Relaxed structures: InSe on HfS3

In the stack, the two sheets are strained by up to about 3% to share a cell.

The stack (Hf18In24S54Se24), relaxed in r2SCAN+rVV10:
120
Lattice="10.6914 0 0 3.3129 15.5449 0 0 0 28.6589" pbc="T T F"
S 0.864 0.846 7.008
S 4.431 0.844 7.008
S 7.994 0.845 7.011
S 0.855 2.921 7.004
S 4.418 2.919 7.005
S 7.982 2.919 7.003
S 4.346 6.028 7.011
S 7.909 6.027 7.008
S 11.476 6.028 7.008
S 4.333 8.102 7.004
S 7.901 8.101 7.004
S 11.465 8.102 7.006
S 4.263 11.211 7.01
S 7.827 11.21 7.009
S 11.393 11.208 7.01
S 4.253 13.285 7.005
S 7.817 13.285 7.006
S 11.378 13.282 7.007
Hf 2.642 1.886 8.567
Hf 6.207 1.886 8.569
Hf 9.77 1.887 8.569
Hf 2.559 7.068 8.571
Hf 6.123 7.069 8.568
Hf 9.687 7.068 8.569
Hf 9.603 12.249 8.569
Hf 6.04 12.251 8.571
Hf 13.167 12.251 8.57
S 2.599 4.477 9.444
S 6.169 4.482 9.442
S 9.727 4.478 9.444
S 2.517 9.66 9.449
S 6.076 9.66 9.449
S 9.641 9.664 9.448
S 13.125 14.841 9.449
S 5.999 14.842 9.451
S 9.562 14.844 9.451
S 0.863 1.886 10.425
S 4.422 1.888 10.424
S 7.988 1.888 10.423
S 4.343 7.071 10.425
S 7.903 7.074 10.423
S 11.468 7.072 10.425
S 4.255 12.252 10.425
S 7.825 12.255 10.427
S 11.383 12.252 10.426
Hf 4.385 4.477 11.295
Hf 7.949 4.483 11.299
Hf 11.511 4.474 11.298
Hf 4.294 9.657 11.307
Hf 7.858 9.669 11.303
Hf 11.423 9.663 11.305
Hf 4.219 14.835 11.305
Hf 7.782 14.845 11.308
Hf 11.345 14.842 11.307
S 9.822 0.34 12.85
S 6.179 3.432 12.834
S 2.593 5.528 12.824
S 9.637 8.616 12.839
S 2.68 0.331 12.873
S 6.249 0.335 12.876
S 9.736 3.442 12.864
S 2.612 3.454 12.882
S 6.156 5.507 12.876
S 9.725 5.516 12.859
S 2.514 8.624 12.877
S 6.086 8.631 12.877
S 2.508 10.699 12.869
S 6.06 10.705 12.857
S 9.638 10.69 12.886
S 6.011 13.802 12.871
S 9.563 13.806 12.875
S 13.126 13.811 12.883
Se 8.713 0.591 16.308
Se 1.86 1.888 16.306
Se 5.703 3.182 16.324
Se 9.546 4.478 16.33
Se 2.698 5.774 16.329
Se 6.542 7.068 16.313
Se 10.387 8.363 16.32
Se 3.534 9.66 16.312
Se 7.374 10.953 16.305
Se 11.208 12.249 16.292
Se 4.352 13.547 16.3
Se 8.188 14.841 16.302
In 0.303 0.18 17.592
In 4.138 1.474 17.596
In 7.982 2.768 17.601
In 1.135 4.063 17.602
In 4.977 5.366 17.604
In 8.813 6.663 17.602
In 1.967 7.96 17.601
In 5.807 9.25 17.596
In 9.646 10.55 17.593
In 2.787 11.845 17.588
In 6.628 13.135 17.588
In 10.467 14.427 17.589
In 0.307 0.182 20.379
In 4.143 1.477 20.384
In 7.987 2.771 20.385
In 1.134 4.07 20.384
In 4.974 5.365 20.386
In 8.816 6.658 20.385
In 1.964 7.957 20.383
In 5.802 9.251 20.383
In 9.645 10.544 20.382
In 2.792 11.842 20.378
In 6.629 13.136 20.381
In 10.471 14.429 20.38
Se 8.722 0.589 21.665
Se 1.867 1.888 21.667
Se 5.709 3.181 21.666
Se 9.55 4.477 21.667
Se 2.697 5.775 21.668
Se 6.54 7.07 21.667
Se 10.38 8.364 21.667
Se 3.526 9.663 21.668
Se 7.368 10.956 21.665
Se 11.208 12.25 21.666
Se 4.353 13.547 21.666
Se 8.195 14.84 21.665
